Crystal record: Mg2Pd3As (R-3m)

This crystal was built from Mg2Ni3As (R-3m; itself a constructed crystal) by replacing Ni by Pd.

r2SCAN: meta-GGA DFT (our DFT code), gave the structure
HSE06: hybrid DFT (our DFT code), relaxed for itself
PBEsol: plane-wave DFT (our DFT code), relaxed for itself
SevenNet-0: machine-learned potential, relaxed for itself

Computing times, on virtual CPUs of a shared AMD EPYC server
Method | k-points | One run
r2SCAN (our DFT code) | 10×10×10 | 58 s on 1 CPU
PBEsol (our DFT code) | 10×10×10 | 36 s on 1 CPU
MS-PBEl (VASP) | 10×10×10 | not given
r2SCAN (our DFT code, second run) | 10×10×10 | 44 s on 1 CPU
HSE06 (our DFT code) | 8×8×8 | 36 s on 8 CPUs
SevenNet-0 | n/a | under 1 s on 1 CPU
PBEsol+DMFT (w2dynamics) | 10×10×10 | not given
One run is the wall time to compute the 6-atom cell from scratch, at fixed geometry with those k-points, plus any analysis of its bands, orbitals and charges, which differs between methods. DMFT's k-points and times are for primitive cells, which can have fewer atoms, and one run covers its bands and all the iterations of its loop.

A machine-learned potential finds that this structure, once disturbed, distorts and gains at least 9 meV per atom. HSE06 tends to make a metal's bands too wide and its moments too large, so a GGA is often nearer to measurement. The density of states is a broadened average over interpolated bands, and can be 20% or more from the value at the Fermi level itself.

The crystal is trigonal (R-3m). Its primitive cell in fractional coordinates:
a, b, c = 4.981, 4.981, 4.981 Å; α, β, γ = 66.66°, 66.66°, 66.66°
Mg 0.3725 0.3725 0.3725
Mg 0.6275 0.6275 0.6275
Pd 0 0 0.5
Pd 0.5 0 0
Pd 0 0.5 0
As 0 0 0

Formation energy (eV/atom): r2SCAN gives −0.585, HSE06 gives −0.743, PBEsol gives −0.594, SevenNet-0 gives −0.607
Volume per atom (Å³): r2SCAN gives 16.65, HSE06 gives 16.68, PBEsol gives 16.39, SevenNet-0 gives 17.29
Bulk modulus (GPa): PBEsol gives 124, SevenNet-0 gives 103
Density of states at E_F (states/eV per atom): r2SCAN gives 0.49, HSE06 gives 0.34, PBEsol gives 0.51
Shear modulus (GPa): PBEsol gives 45, SevenNet-0 gives 26
Debye temperature from elasticity (K): PBEsol gives 322, SevenNet-0 gives 251
Highest phonon at Γ (cm⁻¹): r2SCAN gives 303, HSE06 gives 302, PBEsol gives 310, SevenNet-0 gives 257

It has no band gap in r2SCAN. It has none in HSE06 either. Dynamical mean-field theory (PBEsol+DMFT in w2dynamics; U = 5.1 eV and J = 0.7 eV on Pd d; a static U of 2 eV on As p) describes the paramagnet at 600 K. Such results depend on U and J, and some true Mott insulators stay metals. The paramagnet is a Fermi liquid. It has a mass enhancement of 1.0 and no large unscreened d moment.

At 0 K, r2SCAN finds it unstable, with imaginary vibration at the zone centre (down to 57i cm⁻¹).